Relaxed structures from a DFT study of an O vacancy near the interface of SiO2 on Si3N4

They can include metastable forms and reference structures, such as a clean host or a free molecule. Learned potentials proposed many of the starting structures, and made any amorphous part.

A periodic cell (H11N81O74Si97, charge -2), relaxed in r2SCAN:
263
Lattice="11.3 0 0 0 11.3 0 0.0291 0.0511 25.4063" pbc="T T T"
Si 9.689 3.006 0.147
O 6.285 10.122 0.133
N 1.766 6.494 0.321
Si 6.867 8.606 0.251
Si 3.217 9.777 0.292
N 10.714 7.917 0.44
O 10.317 10.643 0.388
O 8.752 6.216 0.653
O 11.164 3.268 0.845
N 4.187 8.408 0.803
N 1.668 9.31 0.838
O 4.905 5.981 0.892
Si 1.019 2.11 0.996
N 3.785 11.183 1.074
Si 6.006 4.855 1.239
Si 3.394 3.8 1.317
Si 5.531 10.959 1.258
N 8.496 2.918 1.354
N 6.259 1.112 1.524
Si 9.983 6.775 1.53
O 2.469 2.506 1.639
N 4.997 3.546 1.796
Si 1.5 6.166 1.94
N 6.631 7.962 1.855
N 11.155 5.62 2.035
Si 10.404 11.128 1.977
Si 7.847 1.455 2.095
N 0.406 1.038 2.176
N 2.646 4.96 2.314
Si 5.042 8.46 2.368
N 8.891 0.271 2.454
N 7.088 5.252 2.531
Si 1.311 9.229 2.539
Si 5.541 2.168 2.69
Si 8.053 3.827 2.776
N 5.219 10.099 2.786
N 11.033 9.789 2.862
Si 3.77 11.06 2.858
Si 7.4 6.927 2.996
N 9.141 7.191 3.033
N 1.506 7.577 3.058
H 10.32 9.129 3.147
N 7.079 2.531 3.38
Si 10.951 4.682 3.458
H 3.587 6.99 3.477
N 2.38 10.243 3.47
N 4.304 1.292 3.619
N 9.474 3.926 3.736
N 4.406 7.536 3.694
H 9.656 1.205 3.803
Si 0.598 1.771 3.807
N 0.842 3.494 3.76
Si 2.352 4.283 3.845
N 10.392 1.386 4.516
Si 9.657 6.741 4.635
N 6.818 7.372 4.629
N 2.43 5.717 4.72
N 11.172 6.044 4.681
Si 1.346 6.961 4.703
N 1.903 1.192 4.858
N 3.403 3.553 4.987
Si 1.859 10.764 5.049
Si 3.487 1.887 5.063
H 7.397 2.46 5.177
N 8.47 5.563 5.236
Si 5.227 7.233 5.165
Si 9.035 3.99 5.435
N 0.316 10.418 5.679
Si 10.271 0.341 5.79
Si 3.292 5.009 5.95
N 9.248 7.794 5.939
N 8.021 2.723 5.956
N 4.846 5.692 6.039
Si 7.771 6.85 5.98
N 1.838 7.734 6.205
N 3.048 10.178 6.204
H 10.95 4.848 6.307
N 8.911 10.704 6.297
H 5.538 10.708 6.387
N 10.241 4.183 6.6
N 5.041 8.309 6.562
N 4.143 1.558 6.66
Si 3.328 8.561 6.783
Si 9.275 9.116 6.939
Si 4.262 11.157 6.933
N 10.738 0.87 7.326
N 2.245 5.187 7.36
Si 5.765 5.292 7.448
N 6.967 6.581 7.45
Si 0.359 10.656 7.372
Si 7.446 2.51 7.539
N 6.04 3.565 7.661
Si 1.804 6.817 7.722
Si 7.958 10.929 7.746
N 7.663 9.199 7.778
N 6.772 0.892 7.912
Si 6.295 8.17 7.862
N 10.751 9.324 7.981
Si 4.652 2.561 8.062
N 1.626 0.216 8.162
Si 10.251 3.786 8.218
N 0.581 3.156 8.316
N 3.14 7.712 8.315
Si 0.524 1.495 8.436
N 8.905 2.733 8.512
Si 1.944 4.081 8.623
N 4.206 10.853 8.67
N 3.249 3.101 8.865
N 4.858 5.555 8.858
N 0.572 6.977 8.944
Si 5.643 0.384 9.218
N 8.852 11.201 9.192
Si 0.242 8.631 9.31
Si 4.261 7.036 9.435
Si 2.598 10.975 9.437
N 5.576 8.171 9.47
Si 9.386 1.491 9.606
N 10.211 4.872 9.554
H 5.22 4.994 9.621
N 5.078 1.87 9.693
N 1.704 9.556 9.884
N 11.072 1.273 10.002
H 9.319 4.947 10.021
N 1.691 4.847 10.159
Si 0.23 5.754 10.189
N 6.437 10.67 10.3
Si 3.554 2.31 10.396
N 2.411 1.002 10.677
Si 8.023 11.2 10.673
Si 5.831 9.162 10.841
N 10.907 8.709 10.901
N 8.417 1.597 11.006
N 3.838 6.511 11.03
H 8.793 7.085 11.03
Si 2.909 5.036 11.341
Si 0.641 0.862 11.403
Si 1.182 9.219 11.479
N 3.683 3.502 11.671
N 11.15 6.26 11.832
Si 9.974 7.563 11.765
O 7.007 8.741 11.918
N 4.433 9.201 11.913
N 8.68 10.746 12.215
Si 3.758 7.647 12.315
N 0.966 10.677 12.303
N 2.027 8.005 12.403
Si 9.066 1.151 12.504
N 10.752 1.552 12.641
O 2.209 5.405 12.776
O 5.66 4.753 12.857
Si 1.136 6.611 12.938
Si 7.415 9.933 12.99
N 6.072 11.064 13.035
Si 4.577 3.553 13.184
N 9.629 8.188 13.317
Si 4.589 10.256 13.327
O 5.455 2.257 13.526
H 10.188 9.015 13.503
O 3.253 11.154 13.57
O 8.056 1.606 13.714
N 4.695 7.051 13.712
Si 1.697 10.726 13.843
Si 6.051 5.964 13.865
O 7.496 6.763 13.863
Si 6.508 1.141 13.958
O 1.267 2.915 14.062
Si 0.09 1.82 14.185
O 3.643 3.739 14.528
O 0.831 6.872 14.519
Si 8.433 7.958 14.519
N 7.571 9.449 14.634
O 0.837 0.469 14.694
O 1.573 9.376 14.684
N 4.849 9.529 14.891
Si 4.557 7.888 15.223
O 10.295 2.185 15.305
Si 2.293 3.235 15.297
O 6.233 5.137 15.256
O 6.371 0.534 15.471
Si 1.576 7.973 15.475
Si 6.285 10.186 15.621
O 3.097 7.542 15.785
O 9.135 7.79 15.956
O 2.496 1.848 16.163
O 1.515 4.336 16.204
O 5.684 7.362 16.288
O 10.475 5.704 16.606
Si 6.372 5.918 16.67
Si 10.345 2.003 16.925
O 0.941 8.193 16.929
Si 0.29 4.704 17.246
Si 9.359 6.724 17.159
O 6.182 9.929 17.21
Si 1.797 0.879 17.321
O 0.193 0.954 17.305
O 7.869 6.062 17.27
O 2.054 10.561 17.365
O 8.94 1.477 17.462
O 10.721 3.391 17.604
O 5.528 5.052 17.685
Si 1.417 9.24 18.108
O 4.807 2.664 18.337
O 7.309 3.195 18.554
O 0.82 5.33 18.587
O 9.826 7.37 18.572
Si 5.901 10.664 18.637
O 2.379 1.516 18.679
Si 8.001 1.753 18.744
Si 5.831 3.861 18.718
O 4.47 0.08 18.848
O 6.954 0.553 18.768
O 11.291 9.552 18.838
O 2.544 8.616 19.105
Si 3.92 1.586 19.15
Si 2.214 5.119 19.498
Si 10.125 8.647 19.544
O 8.647 9.301 19.724
O 6.09 9.556 19.805
O 8.799 1.643 20.144
O 5.842 4.566 20.157
O 4.442 6.942 20.344
Si 2.962 7.653 20.393
O 1.794 3.81 20.52
O 1.891 6.477 20.536
O 3.959 2.097 20.672
Si 7.398 9.476 20.761
Si 4.961 5.569 21.079
O 10.669 8.501 21.081
Si 8.812 0.656 21.427
Si 3.053 3.274 21.366
O 10.168 11.069 21.386
O 7.564 10.923 21.475
O 3.057 8.607 21.718
O 3.931 4.569 21.845
O 7.299 8.338 21.899
Si 10.861 9.787 22.089
O 5.95 6.103 22.235
O 1.114 10.217 22.288
O 2.535 2.514 22.685
O 8.78 1.535 22.777
O 11.142 2.729 22.925
Si 2.239 9.244 22.932
Si 6.879 7.172 22.961
O 8.203 6.359 23.457
O 10.178 9.412 23.505
Si 1.297 3.01 23.561
Si 10.112 1.708 23.711
O 1.411 4.666 23.706
H 10.797 0.432 23.801
O 1.333 8.164 23.76
O 3.673 6.546 24.013
O 3.219 9.909 24.053
N 6.13 7.713 24.42
O 9.401 4.311 24.546
Si 2.507 5.51 24.551
O 1.394 1.952 24.833
Si 8.282 5.426 24.772
Si 9.925 9.301 25.099
O 3.321 4.249 25.182
O 6.855 4.774 25.226
Si 4.68 7.171 25.152
Si 1.068 8.023 25.349
O 8.408 8.883 25.261

A periodic cell (H11N81O74Si97), relaxed in r2SCAN:
263
Lattice="11.3 0 0 0 11.3 0 0.0291 0.0511 25.4063" pbc="T T T"
O 6.297 10.166 0.142
Si 6.841 8.633 0.248
N 1.771 6.467 0.332
Si 3.178 9.765 0.291
O 10.435 10.597 0.289
N 10.704 7.853 0.423
O 8.926 5.901 0.492
N 4.167 8.418 0.806
Si 9.661 2.342 0.904
O 11.115 2.994 0.892
O 4.876 5.999 0.892
N 1.64 9.279 0.858
Si 1.175 1.998 0.967
N 3.743 11.178 1.083
Si 5.996 4.884 1.212
N 8.287 3.151 1.328
Si 3.43 3.839 1.303
Si 5.477 10.936 1.269
Si 9.991 6.646 1.451
N 6.227 1.08 1.6
O 2.551 2.512 1.612
N 9.245 0.908 1.819
N 5.023 3.553 1.791
N 6.605 7.989 1.845
Si 10.606 11.12 1.847
N 11.171 5.515 2.015
Si 1.495 6.135 1.95
N 0.643 0.9 2.149
Si 7.723 1.628 2.079
N 2.655 4.944 2.324
Si 5.003 8.443 2.373
N 7.04 5.322 2.519
Si 1.283 9.192 2.556
Si 5.47 2.178 2.74
N 10.957 9.781 2.83
N 5.186 10.086 2.792
Si 7.984 3.941 2.86
N 9.135 7.147 2.934
Si 3.729 11.034 2.878
Si 7.377 6.978 2.99
H 10.239 9.076 2.966
N 1.451 7.547 3.066
N 7.039 2.564 3.419
Si 10.961 4.632 3.475
H 3.613 6.906 3.482
N 2.355 10.192 3.491
N 4.275 1.274 3.632
N 0.85 3.424 3.737
N 9.467 3.856 3.75
N 4.39 7.513 3.696
Si 0.69 1.694 3.805
Si 2.358 4.246 3.852
H 9.718 1.898 4.136
N 10.445 1.256 4.414
Si 9.647 6.734 4.565
N 6.818 7.42 4.612
N 2.409 5.678 4.721
N 11.149 6.002 4.654
Si 1.333 6.929 4.724
N 1.934 1.139 4.88
N 3.409 3.527 4.992
Si 3.496 1.865 5.109
N 8.42 5.563 5.129
Si 1.875 10.71 5.089
H 7.408 2.456 5.229
Si 5.228 7.229 5.172
Si 9.018 4.033 5.484
N 0.312 10.4 5.663
Si 10.274 0.305 5.776
Si 7.774 6.858 5.947
N 9.265 7.776 5.88
N 8.07 2.703 5.971
Si 3.296 4.996 5.959
N 4.858 5.673 6.015
N 1.837 7.705 6.209
N 3.063 10.143 6.219
N 8.912 10.679 6.275
H 10.839 5.016 6.402
H 5.547 10.681 6.384
N 5.05 8.286 6.567
N 4.164 1.53 6.669
N 10.163 4.312 6.675
Si 3.338 8.527 6.803
Si 9.29 9.088 6.918
Si 4.28 11.126 6.952
N 10.739 0.859 7.3
N 2.26 5.17 7.362
Si 5.78 5.271 7.435
N 6.989 6.557 7.414
Si 0.354 10.641 7.375
Si 7.465 2.485 7.565
N 6.058 3.543 7.636
Si 1.808 6.793 7.743
N 7.687 9.165 7.756
Si 7.976 10.902 7.754
N 6.789 0.868 7.907
Si 6.316 8.143 7.87
N 10.758 9.294 7.959
N 1.627 0.206 8.144
Si 4.668 2.546 8.075
N 0.577 3.154 8.276
Si 10.246 3.792 8.266
N 3.15 7.685 8.323
Si 0.524 1.49 8.421
N 8.921 2.711 8.522
Si 1.95 4.062 8.628
N 4.214 10.836 8.677
N 4.882 5.539 8.845
N 3.257 3.081 8.859
N 0.566 6.951 8.942
Si 5.657 0.364 9.229
N 8.873 11.178 9.191
Si 0.24 8.61 9.313
Si 4.283 7.014 9.445
Si 2.594 10.965 9.435
N 5.6 8.148 9.467
Si 9.4 1.47 9.62
N 10.216 4.852 9.608
H 5.244 4.975 9.607
N 5.096 1.857 9.689
N 1.698 9.546 9.87
N 11.087 1.268 9.99
N 1.709 4.831 10.16
H 9.365 4.843 10.15
Si 0.244 5.737 10.215
N 6.463 10.644 10.289
Si 3.569 2.298 10.403
N 2.419 0.994 10.663
Si 8.046 11.174 10.683
Si 5.855 9.14 10.849
N 10.909 8.692 10.9
N 8.433 1.574 11.011
N 3.861 6.495 11.033
H 8.805 7.054 11.037
Si 0.653 0.861 11.403
Si 2.929 5.021 11.351
Si 1.186 9.211 11.477
N 3.707 3.489 11.67
N 11.167 6.25 11.843
Si 9.978 7.543 11.774
O 7.037 8.724 11.915
N 4.455 9.188 11.909
N 8.712 10.729 12.219
Si 3.771 7.639 12.321
N 0.976 10.676 12.291
N 2.04 7.997 12.389
Si 9.097 1.137 12.513
N 10.78 1.57 12.637
O 2.229 5.398 12.779
O 5.673 4.753 12.874
Si 1.156 6.605 12.943
Si 7.446 9.913 12.996
N 6.105 11.049 13.028
Si 4.608 3.536 13.188
N 9.629 8.167 13.323
Si 4.611 10.256 13.32
O 5.498 2.243 13.497
H 10.203 8.98 13.527
O 3.275 11.161 13.54
O 8.095 1.588 13.725
N 4.684 7.048 13.732
Si 1.717 10.744 13.83
Si 6.04 5.957 13.896
O 7.489 6.745 13.892
Si 6.541 1.129 13.952
O 1.312 2.952 14.062
Si 0.131 1.863 14.181
O 3.693 3.712 14.538
O 0.845 6.882 14.515
Si 8.438 7.936 14.531
N 7.586 9.434 14.64
O 0.867 0.499 14.677
O 1.596 9.392 14.664
N 4.858 9.538 14.888
Si 4.55 7.903 15.237
O 10.368 2.282 15.313
Si 2.326 3.264 15.31
O 6.195 5.14 15.3
O 6.392 0.529 15.466
Si 1.573 7.997 15.467
Si 6.302 10.182 15.613
O 3.09 7.58 15.822
O 9.15 7.766 15.961
O 2.468 1.88 16.205
O 1.622 4.43 16.197
O 5.689 7.39 16.299
O 10.518 5.708 16.687
Si 6.367 5.948 16.695
Si 10.421 2.103 16.932
O 0.872 8.229 16.887
Si 9.367 6.718 17.179
O 6.206 9.935 17.208
O 0.161 0.937 17.302
Si 1.769 0.883 17.34
Si 0.437 4.794 17.289
O 7.875 6.05 17.277
O 8.956 1.7 17.419
O 2.042 10.56 17.398
O 10.96 3.418 17.659
O 5.507 5.149 17.763
Si 1.332 9.249 18.085
O 4.707 2.773 18.322
O 7.254 3.243 18.634
O 1.05 5.498 18.564
O 9.764 7.421 18.597
Si 5.921 10.724 18.597
O 7.009 0.591 18.715
O 2.344 1.503 18.715
Si 8.014 1.827 18.707
Si 5.782 3.907 18.742
O 4.5 0.158 18.775
O 11.205 9.63 18.781
Si 3.894 1.625 19.129
O 2.34 8.515 19.135
Si 10.066 8.729 19.512
O 8.616 9.43 19.729
O 6.062 9.659 19.822
O 8.866 1.665 20.08
O 5.687 4.546 20.211
Si 0.763 5.123 20.232
O 2.092 3.991 20.281
O 4.056 6.677 20.263
Si 2.684 7.558 20.43
O 3.986 2.105 20.668
O 1.504 6.567 20.83
Si 7.371 9.589 20.763
Si 4.83 5.552 21.139
O 10.618 8.634 21.054
Si 3.073 3.3 21.311
Si 8.793 0.758 21.401
O 7.555 11.032 21.501
O 10.162 11.242 21.616
O 3.003 8.569 21.704
O 7.279 8.466 21.923
O 3.926 4.516 22.014
Si 10.828 9.851 22.112
O 5.834 6.291 22.152
O 1.083 10.239 22.356
O 2.345 2.492 22.508
O 8.573 1.824 22.637
Si 6.818 7.275 22.921
Si 2.211 9.224 22.925
O 11.062 2.703 23.015
O 8.116 6.417 23.413
Si 9.558 2.744 23.451
O 10.114 9.38 23.489
Si 1.272 2.985 23.55
O 1.373 4.623 23.76
O 1.311 8.144 23.769
O 9.04 4.117 23.996
O 3.652 6.557 24.008
O 3.193 9.885 24.059
N 6.097 7.765 24.416
Si 2.507 5.5 24.542
Si 8.194 5.35 24.616
O 1.455 1.923 24.793
H 9.562 1.851 24.819
Si 4.656 7.191 25.143
Si 9.933 9.237 25.072
O 3.346 4.249 25.16
O 6.766 4.812 25.159
Si 1.064 7.988 25.35
O 8.419 8.876 25.376

A periodic cell (H11N81O74Si97), relaxed in r2SCAN:
263
Lattice="11.3 0 0 0 11.3 0 0.0291 0.0511 25.4063" pbc="T T T"
O 6.318 10.154 0.133
Si 6.889 8.636 0.236
O 9.04 5.906 0.338
N 1.813 6.483 0.342
Si 3.233 9.735 0.304
O 10.53 10.603 0.32
N 10.735 7.882 0.43
Si 9.653 2.27 0.683
O 5.035 5.923 0.761
N 4.205 8.368 0.812
N 1.693 9.278 0.876
O 11.102 2.965 0.952
Si 6.171 4.801 1.049
Si 1.171 2.032 1.063
N 3.795 11.155 1.083
N 8.318 3.11 1.284
Si 3.508 3.844 1.319
Si 5.528 10.923 1.279
Si 10.031 6.623 1.401
N 6.289 1.049 1.615
O 2.582 2.552 1.662
N 5.12 3.522 1.704
N 9.285 0.882 1.818
N 6.647 7.976 1.824
Si 10.644 11.139 1.883
N 11.228 5.517 1.999
Si 1.55 6.142 1.964
Si 7.797 1.607 2.072
N 0.699 0.894 2.221
N 2.746 4.975 2.337
N 7.139 5.294 2.411
Si 5.05 8.425 2.372
Si 1.324 9.2 2.575
Si 5.54 2.171 2.719
Si 8.059 3.905 2.798
N 5.224 10.065 2.797
Si 7.414 6.934 2.945
N 9.171 7.114 2.893
H 10.288 9.063 2.942
N 11.001 9.781 2.854
Si 3.775 11.03 2.882
N 1.498 7.551 3.078
N 7.097 2.56 3.41
Si 11.003 4.621 3.451
H 3.638 6.902 3.47
N 2.404 10.191 3.511
N 4.325 1.279 3.629
N 0.904 3.433 3.741
N 9.514 3.85 3.733
N 4.424 7.494 3.688
Si 0.729 1.702 3.836
Si 2.41 4.25 3.85
H 9.741 1.861 4.09
N 10.484 1.285 4.452
Si 9.677 6.723 4.533
N 11.181 6 4.641
N 6.845 7.381 4.58
N 2.437 5.674 4.738
Si 1.362 6.925 4.728
N 1.979 1.145 4.91
N 3.459 3.529 4.995
Si 3.546 1.866 5.11
N 8.459 5.553 5.114
Si 1.913 10.717 5.1
H 7.43 2.46 5.209
Si 5.262 7.211 5.16
Si 9.051 4.017 5.455
N 0.347 10.406 5.672
Si 10.3 0.307 5.782
N 9.285 7.779 5.849
Si 7.805 6.843 5.924
N 8.084 2.707 5.963
Si 3.329 4.99 5.967
N 4.889 5.667 6.027
N 1.87 7.702 6.219
N 3.094 10.143 6.24
N 8.937 10.681 6.28
H 10.879 4.989 6.367
H 5.574 10.678 6.416
N 5.085 8.275 6.561
N 4.195 1.536 6.691
N 10.199 4.293 6.651
Si 3.374 8.523 6.803
Si 9.313 9.082 6.9
Si 4.304 11.131 6.972
N 10.758 0.851 7.314
N 2.3 5.168 7.381
Si 5.814 5.27 7.44
N 7.027 6.552 7.404
Si 0.381 10.637 7.38
Si 7.489 2.486 7.555
N 6.084 3.541 7.657
Si 1.845 6.793 7.749
N 7.717 9.159 7.757
Si 8.003 10.895 7.76
N 6.818 0.867 7.926
Si 6.35 8.134 7.863
N 10.78 9.286 7.956
Si 4.694 2.55 8.099
N 1.653 0.204 8.154
Si 10.274 3.792 8.246
N 0.609 3.155 8.277
N 3.185 7.688 8.333
Si 0.552 1.491 8.415
N 8.949 2.712 8.51
Si 1.977 4.062 8.642
N 4.239 10.841 8.702
N 3.287 3.089 8.898
N 4.925 5.542 8.859
N 0.6 6.95 8.951
Si 5.685 0.37 9.247
N 8.9 11.168 9.201
Si 0.254 8.606 9.31
Si 2.617 10.962 9.444
Si 4.315 7.014 9.453
N 5.637 8.145 9.477
Si 9.425 1.468 9.602
N 10.238 4.855 9.593
H 5.294 4.981 9.618
N 5.119 1.859 9.723
N 1.712 9.544 9.88
N 11.109 1.271 9.979
H 9.381 4.838 10.127
N 1.722 4.828 10.177
Si 0.26 5.738 10.214
N 6.489 10.648 10.309
Si 3.588 2.294 10.435
N 2.435 0.988 10.682
Si 8.074 11.181 10.692
N 10.912 8.688 10.9
Si 5.885 9.14 10.856
N 8.456 1.585 10.996
N 3.875 6.495 11.047
H 8.805 7.05 11.053
Si 0.667 0.866 11.385
Si 2.938 5.02 11.367
Si 1.184 9.215 11.478
N 3.675 3.472 11.736
N 11.176 6.252 11.85
Si 9.982 7.543 11.779
O 7.059 8.748 11.946
N 4.482 9.181 11.922
Si 3.774 7.644 12.329
N 0.957 10.679 12.29
N 8.723 10.764 12.253
N 2.045 8.015 12.415
Si 9.095 1.182 12.51
N 10.803 1.609 12.607
O 2.241 5.414 12.795
Si 1.159 6.613 12.949
O 5.604 4.742 12.956
Si 7.452 9.947 13.021
N 6.101 11.074 13.047
Si 4.523 3.542 13.289
N 9.629 8.165 13.336
Si 4.625 10.253 13.327
H 10.199 8.982 13.535
O 3.276 11.135 13.532
O 5.406 2.249 13.633
O 8.047 1.651 13.687
N 4.664 7.062 13.769
Si 1.714 10.753 13.812
Si 6.018 5.97 13.929
O 7.468 6.758 13.904
Si 6.516 1.154 13.979
Si 0.128 1.899 14.148
O 1.182 3.112 14.248
O 0.844 6.879 14.53
Si 8.428 7.945 14.537
O 0.942 0.583 14.634
O 3.596 3.754 14.655
O 1.525 9.432 14.694
N 7.584 9.448 14.67
N 4.859 9.558 14.915
O 10.247 2.154 15.198
O 6.21 5.171 15.34
Si 4.525 7.93 15.26
O 6.404 0.535 15.492
Si 2.246 3.299 15.474
Si 1.534 8.023 15.472
Si 6.298 10.195 15.655
O 3.056 7.636 15.852
O 9.134 7.757 15.977
O 2.441 1.866 16.27
O 5.645 7.415 16.345
O 1.523 4.34 16.55
Si 6.34 5.982 16.729
Si 10.225 1.971 16.795
O 10.524 5.8 16.889
O 0.809 8.24 16.891
O 8.73 1.515 17.136
O 0.088 0.967 17.274
Si 9.311 6.797 17.263
O 6.171 9.967 17.269
Si 1.694 0.892 17.393
O 7.832 6.108 17.358
O 10.519 3.354 17.538
Si 0.184 4.637 17.477
O 1.972 10.568 17.507
O 5.467 5.145 17.759
Si 1.207 9.247 18.113
O 4.683 2.803 18.382
Si 7.975 1.793 18.528
O 7.286 3.263 18.574
Si 5.835 10.786 18.636
O 6.82 0.73 18.727
Si 5.807 3.918 18.74
O 9.658 7.528 18.683
O 11.084 9.725 18.73
O 4.372 0.167 18.758
O 2.257 1.576 18.757
O 0.484 5.008 19.013
Si 3.828 1.651 19.141
O 2.044 8.362 19.215
Si 9.977 8.873 19.553
O 9.08 1.494 19.663
O 8.566 9.617 19.781
O 6.04 9.88 19.97
O 5.752 4.628 20.186
O 3.8 6.532 20.214
Si 2.461 7.428 20.5
Si 0.661 4.899 20.631
O 3.944 2.11 20.686
O 1.839 3.78 20.785
Si 7.389 9.896 20.876
O 1.276 6.397 20.983
Si 4.841 5.621 21.085
O 10.616 8.768 21.055
Si 9.019 1.039 21.215
O 7.707 0.085 21.501
Si 3.165 3.237 21.541
O 10.277 0.097 21.594
O 2.868 8.43 21.721
O 9.053 2.492 21.946
O 4.018 4.546 21.985
O 5.798 6.575 21.953
O 7.289 8.758 22.028
Si 10.858 9.987 22.132
Si 10.166 3.64 22.352
O 1.14 10.277 22.366
O 2.73 2.458 22.865
O 0.044 2.693 22.941
Si 6.821 7.432 22.862
Si 2.196 9.204 22.96
O 8.109 6.515 23.247
O 10.141 9.493 23.491
O 9.424 4.4 23.611
Si 1.441 2.936 23.682
O 1.465 4.623 23.744
O 1.272 8.154 23.79
O 3.688 6.561 23.995
O 3.237 9.82 24.056
Si 8.383 5.381 24.39
N 6.128 7.8 24.384
Si 2.554 5.516 24.573
H 9.57 1.858 24.708
O 1.488 1.873 24.906
O 6.973 4.77 24.981
Si 4.722 7.176 25.123
Si 9.979 9.286 25.082
O 3.37 4.25 25.178
O 8.461 8.898 25.348
Si 1.088 8.001 25.384
